Relaxed surfaces of Au4PtH (R-3m)

Miller indices refer to the conventional cell with roughly a = 2.9 Å, c = 75.9 Å. A slab's termination, or an adsorbate's site, needn't be the most stable one. Unless it was free, the lattice is the bulk crystal's, which may come from another functional.

A (0001) slab (8 Au, 2 H and 2 Pt atoms), relaxed in r2SCAN+D4:
12
Lattice="2.8673 0 0 -1.4337 2.4832 0 0 0 37.4265" pbc="T T F"
H 0 0 7.102
Pt 0 1.655 7.884
Au 1.434 0.828 10.273
Au 0 0 12.663
Au 0 1.655 15.08
Au 1.434 0.828 17.504
Au 0 0 19.923
Au 0 1.655 22.347
Au 1.434 0.828 24.764
Au 0 0 27.154
Pt 0 1.655 29.542
H 1.434 0.828 30.325
